Relaxed surfaces of Ir8WTl (I4/mmm)

Miller indices refer to the conventional cell with roughly a = 3.9 Å, c = 43.3 Å. A slab's termination, or an adsorbate's site, needn't be the most stable one. Unless it was free, the lattice is the bulk crystal's, which may come from another functional.

A (001) slab (16 Ir, 2 Tl and 2 W atoms), relaxed in r2SCAN:
20
Lattice="3.8642 0 0 0 3.8642 0 0 0 34.3028" pbc="T T F"
Tl 0 0 7.385
Ir 1.932 0 9.558
Ir 0 1.932 9.558
W 0 0 11.373
Ir 1.932 1.932 11.362
Ir 1.932 0 13.286
Ir 0 1.932 13.286
Ir 1.932 1.932 15.219
Ir 0 0 15.293
Ir 1.932 0 17.151
Ir 0 1.932 17.151
Ir 0 0 19.01
Ir 1.932 1.932 19.083
Ir 1.932 0 21.017
Ir 0 1.932 21.017
W 0 0 22.93
Ir 1.932 1.932 22.94
Ir 1.932 0 24.745
Ir 0 1.932 24.745
Tl 0 0 26.918

A (118) slab (80 Ir, 10 Tl and 10 W atoms), relaxed in r2SCAN with the first 36 atoms held:
100
Lattice="5.4648 0 0 2.7324 24.3477 0 0 0 26.5943" pbc="T T F"
Ir 2.732 5.166 11.186
W 5.465 5.18 11.193
Ir 4.099 14.496 11.286
Ir 6.831 14.496 11.286
Ir 1.366 2.838 11.545
Ir 4.099 2.838 11.545
Tl 5.465 11.928 11.525
Ir 2.732 0.439 11.869
Ir 5.465 0.499 11.899
Ir 4.099 22.508 12.253
Ir 6.831 22.508 12.253
Ir 2.732 20.229 12.637
Ir 5.465 20.169 12.607
Tl 5.465 8.74 12.982
Ir 4.099 17.83 12.961
Ir 6.831 17.83 12.961
Ir 1.366 6.172 13.22
Ir 4.099 6.172 13.22
Ir 2.732 15.502 13.32
W 5.465 15.488 13.314
Ir 5.465 3.94 13.628
W 2.732 3.953 13.635
Ir 4.099 13.269 13.728
Ir 6.831 13.269 13.728
Ir 1.366 1.611 13.987
Ir 4.099 1.611 13.987
Tl 2.732 10.701 13.967
Ir 2.732 23.56 14.311
Ir 5.465 23.62 14.341
Ir 4.099 21.281 14.695
Ir 6.831 21.281 14.695
Ir 2.732 18.942 15.049
Ir 5.465 19.003 15.079
Tl 2.732 7.514 15.423
Ir 4.099 16.604 15.403
Ir 6.831 16.604 15.403
Ir 1.38 0.5 7.513
Ir 4.085 0.5 7.513
Ir 5.465 22.609 7.818
Ir 2.732 22.654 7.808
Ir 4.104 20.35 8.178
Ir 6.825 20.35 8.178
Ir 1.383 8.508 8.343
Ir 4.082 8.508 8.343
Tl 5.465 11.01 8.336
Ir 2.732 17.995 8.478
W 5.465 18.067 8.541
Ir 5.465 6.293 8.813
W 2.732 6.404 8.838
Ir 4.109 15.822 8.81
Ir 6.821 15.822 8.81
Tl 2.732 13.283 8.947
Ir 1.342 4.065 9.149
Ir 4.123 4.065 9.149
Ir 5.465 1.747 9.341
Ir 2.732 1.763 9.43
Ir 4.09 23.739 9.866
Ir 6.84 23.739 9.866
Ir 2.732 21.391 10.232
Ir 5.465 21.436 10.207
Tl 2.732 9.999 10.472
Ir 4.096 19.059 10.531
Ir 6.833 19.059 10.531
Ir 1.372 7.404 10.763
Ir 4.093 7.404 10.763
W 2.732 16.712 10.802
Ir 5.465 16.734 10.878
Ir 1.364 4.943 15.674
Ir 4.101 4.943 15.674
W 2.732 14.308 15.804
Ir 5.465 14.296 15.759
Ir 2.732 2.71 16.079
W 5.465 2.716 16.16
Ir 1.365 12.068 16.197
Ir 4.1 12.068 16.197
Ir 1.367 0.397 16.392
Ir 4.098 0.397 16.392
Tl 5.465 9.478 16.484
Ir 5.465 22.331 16.731
Ir 2.732 22.393 16.716
Ir 4.095 19.988 17.182
Ir 6.835 19.988 17.182
Ir 5.465 17.706 17.42
Ir 2.732 17.737 17.497
Ir 4.07 15.42 17.804
Ir 6.859 15.42 17.804
Tl 5.465 6.162 18.003
Ir 1.377 3.624 18.138
Ir 4.088 3.624 18.138
W 5.465 13.065 18.12
Ir 2.732 13.179 18.155
W 2.732 1.364 18.401
Ir 5.465 1.439 18.468
Tl 2.732 8.47 18.603
Ir 1.347 10.967 18.623
Ir 4.118 10.967 18.623
Ir 4.105 23.452 18.766
Ir 6.824 23.452 18.766
Ir 2.732 21.202 19.069
Ir 5.465 21.236 19.071

A (101) slab (48 Ir, 6 Tl and 6 W atoms), relaxed in r2SCAN with the first 20 atoms held:
60
Lattice="3.8642 0 0 -1.9321 21.8424 0 0 0 25.8996" pbc="T T F"
Ir 1.932 13.766 11.219
Ir 0 15.571 11.379
Ir 1.932 17.483 11.549
Ir 0 19.406 11.72
Ir 1.932 21.33 11.891
Ir 1.932 1.411 12.062
Ir 0 3.334 12.232
Ir 1.932 5.246 12.402
Ir 0 7.051 12.562
Tl 1.932 11.416 12.95
Ir 0 13.595 13.144
W 1.932 15.385 13.303
Ir 0 17.312 13.474
Ir 1.932 19.302 13.65
Ir 0 21.159 13.815
Ir 0 1.173 13.98
Ir 1.932 3.163 14.157
W 0 5.091 14.328
Ir 1.932 6.88 14.487
Tl 0 9.059 14.681
Ir 1.932 14.152 7.415
Ir 0 15.973 7.62
Ir 1.932 17.875 7.831
Ir 0 19.749 7.993
Ir 1.932 21.661 8.143
Ir 1.932 1.728 8.332
Ir 0 3.603 8.503
Ir 1.932 5.511 8.629
Ir 0 7.328 8.73
Tl 1.931 11.749 8.996
Ir 0 13.949 9.281
W 1.932 15.762 9.345
Ir 0 17.675 9.654
Ir 1.932 19.641 9.8
Ir 0 21.501 9.962
Ir 0 1.517 10.128
Ir 1.932 3.478 10.333
W 0 5.415 10.366
Ir 1.932 7.207 10.615
Tl 0.001 9.412 10.701
Ir 1.932 13.466 15.168
Ir 0 15.259 15.221
Ir 1.932 17.15 15.404
Ir 0 19.075 15.572
Ir 1.932 20.987 15.751
Ir 1.932 1.059 15.908
Ir 0 2.983 16.091
Ir 1.932 4.876 16.251
Ir 0 6.643 16.469
W 1.932 15.188 17.102
Tl 1.931 11.378 17.173
Ir 0 13.566 17.245
Ir 0 17.029 17.239
Ir 1.932 18.954 17.423
Ir 0 20.828 17.553
Ir 0 0.854 17.754
Ir 1.932 2.78 17.915
W 0 4.64 18.099
Tl 0.001 8.644 18.403
Ir 1.932 6.25 18.492

A (114) slab (64 Ir, 8 Tl and 8 W atoms), relaxed in r2SCAN:
80
Lattice="5.4648 0 0 2.7324 22.4326 0 0 0 24.8059" pbc="T T F"
Tl 2.732 10.209 7.511
Ir 4.073 16.473 7.556
Ir 6.857 16.473 7.556
Ir 2.732 22.328 7.824
Ir 5.465 22.292 7.799
Ir 1.359 5.645 7.884
Ir 4.106 5.645 7.884
Ir 5.465 14.328 8.275
W 2.732 14.416 8.319
Ir 4.115 20.218 8.539
Ir 6.815 20.218 8.539
Ir 5.465 3.626 8.799
W 2.732 3.736 8.781
Ir 4.103 12.226 8.975
Ir 6.827 12.226 8.975
Ir 2.732 18.063 9.14
Ir 5.465 18.026 9.232
Ir 1.378 1.49 9.416
Ir 4.087 1.49 9.416
Tl 2.732 7.529 9.513
Tl 5.465 9.745 9.761
Ir 4.099 15.746 10.098
Ir 6.831 15.746 10.098
Ir 2.732 21.615 10.341
Ir 5.465 21.699 10.35
Ir 1.374 5.078 10.487
Ir 4.091 5.078 10.487
Ir 2.732 13.518 10.829
W 5.465 13.497 10.794
Ir 4.089 19.424 11.105
Ir 6.841 19.424 11.105
Ir 2.732 2.949 11.321
W 5.465 2.946 11.307
Ir 4.095 11.436 11.689
Ir 6.835 11.436 11.689
Ir 2.732 17.231 11.882
Ir 5.465 17.314 11.914
Ir 1.369 0.758 12.147
Ir 4.095 0.758 12.147
Tl 5.465 6.808 12.391
Tl 2.732 8.968 12.415
Ir 4.102 15.018 12.659
Ir 6.828 15.018 12.659
Ir 5.465 20.895 12.892
Ir 2.732 20.977 12.924
Ir 1.362 4.34 13.117
Ir 4.102 4.34 13.117
W 2.732 12.83 13.499
Ir 5.465 12.827 13.485
Ir 4.089 18.784 13.701
Ir 6.841 18.784 13.701
W 2.732 2.28 14.012
Ir 5.465 2.258 13.977
Ir 1.359 10.699 14.319
Ir 4.106 10.699 14.319
Ir 5.465 16.509 14.456
Ir 2.732 16.593 14.465
Ir 1.366 0.03 14.708
Ir 4.099 0.03 14.708
Tl 2.732 6.031 15.045
Tl 5.465 8.247 15.293
Ir 4.11 14.286 15.39
Ir 6.819 14.286 15.39
Ir 5.465 20.183 15.574
Ir 2.732 20.145 15.666
Ir 1.371 3.55 15.831
Ir 4.094 3.55 15.831
W 5.465 12.04 16.025
Ir 2.732 12.15 16.007
Ir 4.115 17.991 16.267
Ir 6.815 17.991 16.267
Ir 2.732 1.448 16.531
W 5.465 1.36 16.487
Ir 1.373 10.131 16.922
Ir 4.091 10.131 16.922
Ir 2.732 15.881 16.982
Ir 5.465 15.917 17.007
Ir 4.073 21.736 17.25
Ir 6.857 21.736 17.25
Tl 5.465 5.567 17.295

A (118) slab (80 Ir, 10 Tl and 10 W atoms), relaxed in r2SCAN with the first 37 atoms held:
100
Lattice="5.4648 0 0 2.7324 24.3477 0 0 0 26.6245" pbc="T T F"
Ir 2.732 16.201 11.161
Ir 5.465 16.261 11.191
Ir 4.099 13.922 11.545
Ir 6.831 13.922 11.545
Ir 2.732 11.583 11.899
Ir 5.465 11.643 11.93
Tl 2.732 0.154 12.274
Ir 1.366 9.244 12.253
Ir 4.099 9.244 12.253
Ir 4.099 21.934 12.512
Ir 6.831 21.934 12.512
W 2.732 6.902 12.606
Ir 5.465 6.916 12.613
W 2.732 19.715 12.927
Ir 5.465 19.701 12.92
Ir 1.366 4.683 13.02
Ir 4.099 4.683 13.02
Tl 5.465 2.115 13.259
Ir 4.099 17.373 13.279
Ir 6.831 17.373 13.279
Ir 2.732 15.034 13.633
Ir 5.465 14.974 13.603
Ir 4.099 12.695 13.987
Ir 6.831 12.695 13.987
Ir 5.465 10.356 14.341
Ir 2.732 10.417 14.371
Ir 1.366 8.018 14.695
Ir 4.099 8.018 14.695
Tl 2.732 23.276 14.715
W 5.465 5.675 15.047
Ir 4.099 20.707 14.954
Ir 6.831 20.707 14.954
Ir 2.732 5.689 15.054
Ir 2.732 18.475 15.361
W 5.465 18.489 15.368
Ir 1.366 3.457 15.462
Ir 4.099 3.457 15.462
Ir 1.387 11.679 7.501
Ir 4.078 11.679 7.501
Ir 4.078 24.2 7.593
Ir 6.851 24.2 7.593
Tl 2.732 2.344 7.677
Ir 5.465 9.434 7.788
W 2.732 9.524 7.861
Ir 1.377 7.252 8.109
Ir 4.088 7.252 8.109
Ir 5.465 21.996 8.084
W 2.732 22.103 8.116
Tl 5.465 4.708 8.242
Ir 4.13 19.757 8.445
Ir 6.8 19.757 8.445
Ir 5.465 17.434 8.759
Ir 2.732 17.473 8.831
Ir 4.112 15.183 9.164
Ir 6.817 15.183 9.164
Ir 2.732 12.927 9.356
Ir 5.465 12.875 9.452
Tl 5.465 1.352 9.736
Ir 1.365 10.479 9.866
Ir 4.1 10.479 9.866
Ir 4.097 23.119 10.031
Ir 6.832 23.119 10.031
W 5.465 8.132 10.105
Ir 2.732 8.145 10.183
W 5.465 20.882 10.432
Ir 2.732 20.894 10.482
Ir 1.364 5.919 10.563
Ir 4.101 5.919 10.563
Tl 2.732 3.365 10.808
Ir 4.096 18.593 10.873
Ir 6.834 18.593 10.873
Ir 4.097 16.147 15.691
Ir 6.833 16.147 15.691
Tl 2.732 0.857 15.76
Ir 5.465 13.808 16.039
Ir 2.732 13.764 16.057
Ir 1.363 11.497 16.388
Ir 4.102 11.497 16.388
Ir 2.732 9.137 16.729
Ir 5.465 9.219 16.755
Ir 1.373 6.774 17.21
Ir 4.092 6.774 17.21
Tl 5.465 21.912 17.307
W 2.732 4.456 17.394
Ir 5.465 4.537 17.41
Ir 4.095 19.375 17.407
Ir 6.835 19.375 17.407
W 2.732 17.127 17.698
Ir 5.465 17.195 17.736
Ir 1.39 2.34 17.882
Ir 4.075 2.34 17.882
Tl 2.732 24.193 17.902
Ir 4.085 14.875 18.071
Ir 6.844 14.875 18.071
Ir 5.465 12.548 18.44
Ir 2.732 12.569 18.431
Ir 1.373 10.286 18.771
Ir 4.092 10.286 18.771
Ir 2.732 8.092 19.11
Ir 5.465 8.058 19.081

A (118) slab (80 Ir, 10 Tl and 10 W atoms), relaxed in r2SCAN:
100
Lattice="5.4648 0 0 2.7324 24.3477 0 0 0 26.641" pbc="T T F"
Tl 5.465 7.134 7.447
Ir 1.367 9.697 7.409
Ir 4.098 9.697 7.409
Ir 2.732 0.124 7.576
W 5.465 0.062 7.648
Ir 4.139 22.252 7.95
Ir 6.791 22.252 7.95
Ir 5.465 19.931 8.246
Ir 2.732 19.993 8.33
Ir 4.106 17.693 8.594
Ir 6.824 17.693 8.594
Ir 2.732 15.434 8.855
Ir 5.465 15.393 8.868
Tl 5.465 3.746 9.042
W 5.465 10.836 9.197
Ir 4.119 13.103 9.165
Ir 6.811 13.103 9.165
Ir 2.732 10.754 9.385
Ir 1.368 1.267 9.458
Ir 4.097 1.267 9.458
Ir 1.36 8.498 9.71
Ir 4.104 8.498 9.71
Tl 2.732 5.915 9.842
W 5.465 23.404 9.943
Ir 2.732 23.404 9.963
Ir 4.096 21.087 10.404
Ir 6.834 21.087 10.404
Ir 2.732 18.696 10.628
Ir 5.465 18.769 10.649
Ir 4.098 16.425 10.944
Ir 6.832 16.425 10.944
Ir 2.732 14.092 11.229
Ir 5.465 14.135 11.204
Ir 1.36 11.74 11.475
Ir 4.105 11.74 11.475
Tl 2.732 2.592 11.659
W 2.732 9.434 11.74
Ir 5.465 9.417 11.785
Ir 1.367 0.021 12.028
Ir 4.097 0.021 12.028
Ir 1.373 7.18 12.109
Ir 4.092 7.18 12.109
Tl 5.465 4.622 12.418
W 2.732 22.163 12.498
Ir 5.465 22.154 12.465
Ir 4.095 19.804 12.771
Ir 6.835 19.804 12.771
Ir 5.465 17.43 13.015
Ir 2.732 17.474 13.04
Ir 4.099 15.148 13.32
Ir 6.831 15.148 13.32
Ir 5.465 12.822 13.601
Ir 2.732 12.867 13.626
Ir 1.362 10.493 13.87
Ir 4.103 10.493 13.87
W 5.465 8.134 14.143
Tl 5.465 1.327 14.223
Ir 2.732 8.143 14.176
Ir 4.105 23.117 14.532
Ir 6.824 23.117 14.532
Ir 1.367 5.928 14.613
Ir 4.097 5.928 14.613
Ir 2.732 20.88 14.856
W 5.465 20.863 14.901
Tl 2.732 3.358 14.982
Ir 4.092 18.557 15.166
Ir 6.837 18.557 15.166
Ir 2.732 16.162 15.437
Ir 5.465 16.205 15.412
Ir 4.099 13.872 15.697
Ir 6.83 13.872 15.697
Ir 2.732 11.528 15.992
Ir 5.465 11.601 16.013
Ir 1.363 9.21 16.237
Ir 4.102 9.21 16.237
W 2.732 6.893 16.698
Ir 5.465 6.893 16.678
Tl 2.732 0.034 16.799
Ir 4.093 21.799 16.931
Ir 6.837 21.799 16.931
Ir 1.368 4.682 17.183
Ir 4.097 4.682 17.183
Ir 5.465 19.543 17.256
W 2.732 19.461 17.444
Ir 4.079 17.194 17.476
Ir 6.851 17.194 17.476
Tl 5.465 2.203 17.599
Ir 2.732 14.904 17.773
Ir 5.465 14.862 17.786
Ir 4.091 12.603 18.047
Ir 6.838 12.603 18.047
Ir 5.465 10.303 18.311
Ir 2.732 10.366 18.395
Ir 1.407 8.045 18.691
Ir 4.058 8.045 18.691
W 5.465 5.888 18.993
Ir 2.732 5.825 19.065
Ir 4.1 20.6 19.232
Ir 6.83 20.6 19.232
Tl 2.732 23.163 19.194

A (116) slab (64 Ir, 8 Tl and 8 W atoms), relaxed in r2SCAN with the first 30 atoms held:
80
Lattice="5.4648 0 0 0 23.2497 0 0 0 24.8475" pbc="T T F"
Ir 0 20.479 10.525
Ir 2.732 20.542 10.548
W 0 5.425 10.692
Ir 2.732 5.41 10.687
Ir 1.366 18.191 11.122
Ir 4.099 18.191 11.122
Ir 1.366 3.132 11.289
Ir 4.099 3.132 11.289
W 0 15.898 11.719
Ir 2.732 15.913 11.724
Ir 0 0.844 11.886
Ir 2.732 0.781 11.862
Tl 0 9.153 12.097
Ir 1.366 13.736 12.364
Ir 4.099 13.736 12.364
Ir 1.366 21.805 12.484
Ir 4.099 21.805 12.484
Ir 1.366 6.624 12.604
Ir 4.099 6.624 12.604
Tl 2.732 11.206 12.871
Ir 2.732 19.516 13.081
Ir 0 19.579 13.105
Ir 0 4.447 13.244
W 2.732 4.461 13.249
Ir 1.366 17.227 13.679
Ir 4.099 17.227 13.679
Ir 1.366 2.169 13.846
Ir 4.099 2.169 13.846
Ir 0 14.95 14.281
W 2.732 14.935 14.275
Ir 1.388 0.378 7.523
Ir 4.077 0.378 7.523
Ir 1.358 8.389 7.509
Ir 4.106 8.389 7.509
Tl 2.732 13.099 7.927
Ir 2.732 21.427 8.041
Ir 0 21.477 8.029
Ir 0 6.264 8.215
W 2.732 6.413 8.22
Ir 1.384 19.215 8.64
Ir 4.08 19.215 8.64
Ir 1.34 4.096 8.784
Ir 4.124 4.096 8.784
Ir 0 1.814 9.197
Ir 0 16.915 9.224
Ir 2.732 1.846 9.302
W 2.732 16.992 9.263
Tl 2.732 10.122 9.365
Ir 1.363 14.783 9.754
Ir 4.101 14.783 9.754
Ir 1.37 7.596 10.039
Ir 4.095 7.596 10.039
Ir 1.357 22.778 9.969
Ir 4.108 22.778 9.969
Tl 0 12.252 10.262
Ir 0 23.062 14.413
Ir 2.732 23.115 14.389
Tl 2.732 8.12 14.7
Ir 1.364 12.776 14.939
Ir 4.101 12.776 14.939
Ir 1.371 20.78 15.114
Ir 4.094 20.78 15.114
Ir 1.373 5.579 15.204
Ir 4.092 5.579 15.204
Tl 0 10.264 15.625
Ir 0 18.529 15.56
Ir 2.732 18.568 15.642
W 0 3.369 15.707
Ir 2.732 3.44 15.752
Ir 1.399 16.294 16.172
Ir 4.066 16.294 16.172
Ir 1.355 1.153 16.322
Ir 4.11 1.153 16.322
W 0 13.974 16.753
Ir 2.732 14.123 16.753
Ir 2.732 22.202 16.841
Ir 0 22.228 16.857
Tl 0 7.291 16.989
Ir 1.374 12.004 17.475
Ir 4.091 12.004 17.475

A (116) slab (64 Ir, 8 Tl and 8 W atoms), relaxed in r2SCAN with the first 32 atoms held:
80
Lattice="5.4648 0 0 0 23.2497 0 0 0 24.8013" pbc="T T F"
Ir 0 0.844 10.525
Ir 2.732 0.781 10.501
Tl 0 9.153 10.735
Ir 1.366 13.736 11.002
Ir 4.099 13.736 11.002
Ir 1.366 21.805 11.122
Ir 4.099 21.805 11.122
Ir 1.366 6.624 11.242
Ir 4.099 6.624 11.242
Tl 2.732 11.206 11.509
Ir 2.732 19.516 11.72
Ir 0 19.579 11.744
Ir 0 4.447 11.882
W 2.732 4.461 11.888
Ir 1.366 17.227 12.317
Ir 4.099 17.227 12.317
Ir 1.366 2.169 12.484
Ir 4.099 2.169 12.484
Ir 0 14.95 12.919
W 2.732 14.935 12.914
Ir 0 23.067 13.058
Ir 2.732 23.13 13.082
Tl 2.732 8.19 13.292
Ir 1.366 12.772 13.559
Ir 4.099 12.772 13.559
Ir 1.366 20.841 13.679
Ir 4.099 20.841 13.679
Ir 1.366 5.661 13.799
Ir 4.099 5.661 13.799
Tl 0 10.243 14.066
Ir 0 18.552 14.277
Ir 2.732 18.616 14.301
Ir 1.331 3.945 7.512
Ir 4.134 3.945 7.512
Ir 0 16.891 7.9
Ir 0 1.728 7.995
W 2.732 16.896 7.973
Ir 2.732 1.753 8.06
Tl 2.732 9.965 8.402
Ir 1.381 14.769 8.407
Ir 4.083 14.769 8.407
Ir 1.362 22.777 8.627
Ir 4.103 22.777 8.627
Ir 1.34 7.514 8.759
Ir 4.125 7.514 8.759
Tl 0 12.249 8.844
W 0 5.365 9.22
Ir 0 20.514 9.225
Ir 2.732 20.562 9.213
Ir 2.732 5.356 9.364
Ir 1.368 18.263 9.691
Ir 4.097 18.263 9.691
Ir 1.368 3.122 9.995
Ir 4.097 3.122 9.995
W 0 15.901 10.291
Ir 2.732 15.944 10.331
W 0 3.495 14.51
Ir 2.732 3.452 14.471
Ir 1.368 16.274 14.807
Ir 4.097 16.274 14.807
Ir 1.368 1.134 15.11
Ir 4.097 1.134 15.11
Ir 2.732 14.04 15.437
W 0 14.031 15.582
Ir 0 22.132 15.576
Ir 2.732 22.084 15.589
Tl 0 7.147 15.957
Ir 1.34 11.882 16.042
Ir 4.125 11.882 16.042
Ir 1.362 19.869 16.175
Ir 4.103 19.869 16.175
Ir 1.381 4.627 16.395
Ir 4.083 4.627 16.395
Tl 2.732 9.431 16.4
Ir 2.732 17.643 16.742
W 2.732 2.5 16.828
Ir 0 17.668 16.806
Ir 0 2.506 16.901
Ir 1.331 15.451 17.289
Ir 4.134 15.451 17.289

A (112) slab (64 Ir, 8 Tl and 8 W atoms), relaxed in r2SCAN:
80
Lattice="5.4648 0 0 0 21.9277 0 0 0 25.12" pbc="T T F"
Ir 0 1.642 7.468
Ir 2.732 1.705 7.508
W 0 5.502 7.841
Ir 2.732 5.533 7.774
Ir 1.359 14.119 7.854
Ir 4.106 14.119 7.854
Ir 1.39 17.833 8.242
Ir 4.075 17.833 8.242
Tl 0 9.668 8.452
Ir 1.357 21.664 8.565
Ir 4.108 21.664 8.565
Tl 2.732 11.787 8.713
Ir 1.362 3.539 8.799
Ir 4.102 3.539 8.799
Ir 1.365 7.241 9.135
Ir 4.1 7.241 9.135
W 2.732 15.833 9.106
Ir 0 15.807 9.342
Ir 2.732 19.648 9.544
Ir 0 19.629 9.635
Ir 2.732 1.422 10.102
Ir 0 1.517 10.072
Ir 0 5.348 10.36
W 2.732 5.347 10.371
Ir 1.374 13.842 10.447
Ir 4.091 13.842 10.447
Tl 2.732 9.252 10.793
Ir 1.365 17.53 10.866
Ir 4.1 17.53 10.866
Ir 1.365 21.329 11.232
Ir 4.1 21.329 11.232
Ir 1.371 3.293 11.6
Ir 4.094 3.293 11.6
Tl 0 11.548 11.564
Ir 1.366 6.993 11.953
Ir 4.099 6.993 11.953
W 0 15.47 11.961
Ir 2.732 15.5 12.012
Ir 2.732 19.319 12.379
Ir 0 19.376 12.394
Ir 0 1.19 12.726
Ir 2.732 1.247 12.741
Ir 2.732 5.066 13.108
W 0 5.096 13.159
Ir 1.366 13.573 13.167
Ir 4.099 13.573 13.167
Ir 1.371 17.272 13.52
Ir 4.094 17.272 13.52
Tl 0 9.018 13.556
Ir 1.365 21.164 13.888
Ir 4.1 21.164 13.888
Ir 1.365 3.035 14.254
Ir 4.1 3.035 14.254
Tl 2.732 11.314 14.327
Ir 1.374 6.723 14.673
Ir 4.091 6.723 14.673
W 2.732 15.219 14.749
Ir 0 15.217 14.76
Ir 0 19.048 15.048
Ir 2.732 19.144 15.018
Ir 0 0.936 15.485
Ir 2.732 0.918 15.576
Ir 0 4.759 15.778
W 2.732 4.733 16.014
Ir 1.365 13.325 15.985
Ir 4.1 13.325 15.985
Ir 1.362 17.027 16.321
Ir 4.102 17.027 16.321
Tl 2.732 8.778 16.407
Ir 1.357 20.83 16.555
Ir 4.108 20.83 16.555
Tl 0 10.898 16.668
Ir 1.39 2.733 16.878
Ir 4.075 2.733 16.878
Ir 1.359 6.447 17.266
Ir 4.106 6.447 17.266
Ir 2.732 15.033 17.346
W 0 15.064 17.279
Ir 2.732 18.86 17.612
Ir 0 18.924 17.652

A (112) slab (64 Ir, 8 Tl and 8 W atoms), relaxed in r2SCAN with the first 32 atoms held:
80
Lattice="5.4648 0 0 0 21.9277 0 0 0 25.2734" pbc="T T F"
Tl 0 9.024 10.58
Ir 1.366 21.076 10.716
Ir 4.099 21.076 10.716
Tl 2.732 11.201 10.853
Ir 1.366 2.981 11.198
Ir 4.099 2.981 11.198
W 2.732 15.154 11.349
Ir 0 15.17 11.351
Ir 1.366 6.683 11.662
Ir 4.099 6.683 11.662
Ir 0 18.99 11.831
Ir 2.732 19.057 11.84
Ir 2.732 0.828 12.304
Ir 0 0.895 12.312
Ir 1.366 13.202 12.481
Ir 4.099 13.202 12.481
Ir 0 4.715 12.792
W 2.732 4.73 12.794
Ir 1.366 16.904 12.946
Ir 4.099 16.904 12.946
Tl 2.732 8.684 13.291
Ir 1.366 20.736 13.427
Ir 4.099 20.736 13.427
Tl 0 10.861 13.564
Ir 1.366 2.64 13.909
Ir 4.099 2.64 13.909
W 0 14.814 14.061
Ir 2.732 14.829 14.063
Ir 1.366 6.342 14.374
Ir 4.099 6.342 14.374
Ir 2.732 18.65 14.542
Ir 0 18.717 14.551
Ir 0 5.305 7.45
W 2.732 5.288 7.521
Ir 1.341 17.572 7.672
Ir 4.124 17.572 7.672
Tl 2.732 9.331 7.979
Ir 1.393 21.413 8.143
Ir 4.072 21.413 8.143
Tl 0 11.586 8.239
Ir 1.342 3.329 8.51
Ir 4.123 3.329 8.51
Ir 2.732 15.567 8.713
W 0 15.653 8.738
Ir 1.36 7.001 8.858
Ir 4.105 7.001 8.858
Ir 0 19.393 8.956
Ir 2.732 19.344 9.128
Ir 0 1.202 9.509
Ir 2.732 1.275 9.553
Ir 1.374 13.596 9.713
Ir 4.091 13.596 9.713
W 0 5.043 10.032
Ir 2.732 5.068 10.039
Ir 1.367 17.258 10.289
Ir 4.098 17.258 10.289
Ir 0 0.485 14.986
Ir 2.732 0.523 14.986
Ir 1.378 12.84 15.194
Ir 4.087 12.84 15.194
Ir 2.732 4.338 15.477
W 0 4.348 15.668
Ir 1.378 16.551 15.738
Ir 4.087 16.551 15.738
Tl 0 8.402 16.08
Ir 1.362 20.375 16.197
Ir 4.102 20.375 16.197
Ir 1.344 2.242 16.534
Ir 4.121 2.242 16.534
Tl 2.732 10.488 16.515
Ir 0 14.522 16.647
W 2.732 14.416 16.689
Ir 1.373 6.039 16.95
Ir 4.091 6.039 16.95
Ir 0 18.326 17.114
Ir 2.732 18.371 17.128
Ir 2.732 0.219 17.574
Ir 0 0.264 17.563
Ir 1.364 12.65 17.84
Ir 4.101 12.65 17.84
